Relaxed crystal structures

InGa3N4 (Pmn21), relaxed in r2SCAN:
{"group": "Pmn2_1", "cell": {"a": 6.546, "b": 5.664, "c": 5.313}, "sites": [["In", "2a", 0, 0.8361, 0], ["Ga", "2a", 0, 0.177, 0.5018], ["Ga", "4b", 0.2507, 0.3368, 0.0016], ["N", "2a", 0, 0.8406, 0.4087], ["N", "2a", 0, 0.1944, 0.8694], ["N", "4b", 0.2339, 0.3441, 0.3683]]}

InAl3N4 (Pmn21), relaxed in r2SCAN:
{"group": "Pmn2_1", "cell": {"a": 6.417, "b": 5.546, "c": 5.178}, "sites": [["In", "2a", 0, 0.8364, 0], ["Al", "2a", 0, 0.1793, 0.5032], ["Al", "4b", 0.2506, 0.3375, 0.0029], ["N", "2a", 0, 0.8421, 0.4222], ["N", "2a", 0, 0.2031, 0.8691], ["N", "4b", 0.2284, 0.3477, 0.3676]]}

InAl3N4 (Pm), relaxed in r2SCAN:
{"group": "Pm", "cell": {"a": 5.591, "b": 3.196, "c": 5.189, "beta": 90.3}, "sites": [["In", "1a", 0.8333, 0, 0], ["Al", "1b", 0.3301, 0.5, -0.004], ["Al", "1a", 0.17, 0, 0.4986], ["Al", "1b", 0.6556, 0.5, 0.5023], ["N", "1a", 0.8318, 0, 0.4157], ["N", "1b", 0.3283, 0.5, 0.3687], ["N", "1a", 0.1908, 0, 0.8665], ["N", "1b", 0.6323, 0.5, 0.8592]]}

Sr3CrN4 (Pbca), relaxed in r2SCAN:
{"group": "Pbca", "cell": {"a": 9.56, "b": 11.227, "c": 10.168}, "sites": [["Sr", "8c", 0.0292, 0.1061, 0.1278], ["Sr", "8c", 0.1275, 0.6443, 0.0272], ["Sr", "8c", 0.1971, 0.114, 0.7189], ["Cr", "8c", 0.1957, 0.1117, 0.4017], ["N", "8c", 0.0695, 0.011, 0.3464], ["N", "8c", 0.1205, 0.221, 0.4971], ["N", "8c", 0.1886, 0.5338, 0.5025], ["N", "8c", 0.2141, 0.6729, 0.2693]]}

InAl3N4 (Pm), relaxed in r2SCAN:
{"group": "Pm", "cell": {"a": 5.564, "b": 12.809, "c": 5.182, "beta": 90.15}, "sites": [["In", "1a", 0.835, 0, 0], ["In", "2c", 0.8325, 0.256, -0.0026], ["Al", "1b", 0.8116, 0.5, -0.0039], ["Al", "1a", 0.1729, 0, 0.499], ["Al", "2c", 0.1719, 0.2449, 0.4979], ["In", "1b", 0.1567, 0.5, 0.4923], ["Al", "2c", 0.3328, 0.125, 0.9967], ["Al", "2c", 0.3295, 0.3751, -0.0036], ["Al", "2c", 0.6584, 0.125, 0.5024], ["Al", "2c", 0.6541, 0.3744, 0.4971], ["N", "1a", 0.834, 0, 0.4169], ["N", "2c", 0.8345, 0.25, 0.4158], ["N", "1b", 0.7888, 0.5, 0.3622], ["N", "1a", 0.195, 0, 0.8666], ["N", "2c", 0.194, 0.2499, 0.8646], ["N", "1b", 0.1486, 0.5, 0.9162], ["N", "2c", 0.3314, 0.1226, 0.3686], ["N", "2c", 0.3393, 0.3612, 0.3618], ["N", "2c", 0.638, 0.1274, 0.8612], ["N", "2c", 0.6413, 0.3876, 0.8599]]}

InGa3N4 (P63mc), relaxed in r2SCAN:
{"group": "P6_3mc", "cell": {"a": 6.547, "c": 5.317}, "sites": [["In", "2b", "1/3", "2/3", 0], ["Ga", "6c", 0.8369, 0.1631, 0.0005], ["N", "2b", "1/3", "2/3", 0.4077], ["N", "6c", 0.8433, 0.1567, 0.3673]]}

ScGa3N4 (Pmn21), relaxed in r2SCAN:
{"group": "Pmn2_1", "cell": {"a": 6.543, "b": 5.668, "c": 5.214}, "sites": [["Sc", "2a", 0, 0.8361, 0], ["Ga", "2a", 0, 0.1766, 0.5086], ["Ga", "4b", 0.2506, 0.3367, 0.0083], ["N", "2a", 0, 0.84, 0.4081], ["N", "2a", 0, 0.188, 0.8829], ["N", "4b", 0.2386, 0.3414, 0.3821]]}

ScN (F-43m), relaxed in r2SCAN:
{"group": "F-43m", "cell": {"a": 4.872}, "sites": [["Sc", "4a", 0, 0, 0], ["N", "4c", 0.25, 0.25, 0.25]]}

Sr3WN4 (Pbca), relaxed in r2SCAN:
{"group": "Pbca", "cell": {"a": 9.75, "b": 11.584, "c": 10.535}, "sites": [["Sr", "8c", 0.0274, 0.1028, 0.1246], ["Sr", "8c", 0.1345, 0.6456, 0.0275], ["Sr", "8c", 0.1917, 0.1162, 0.7118], ["W", "8c", 0.19, 0.1122, 0.3992], ["N", "8c", 0.0576, 0.0073, 0.3415], ["N", "8c", 0.1106, 0.2239, 0.5031], ["N", "8c", 0.1881, 0.5308, 0.5038], ["N", "8c", 0.2156, 0.6788, 0.2628]]}
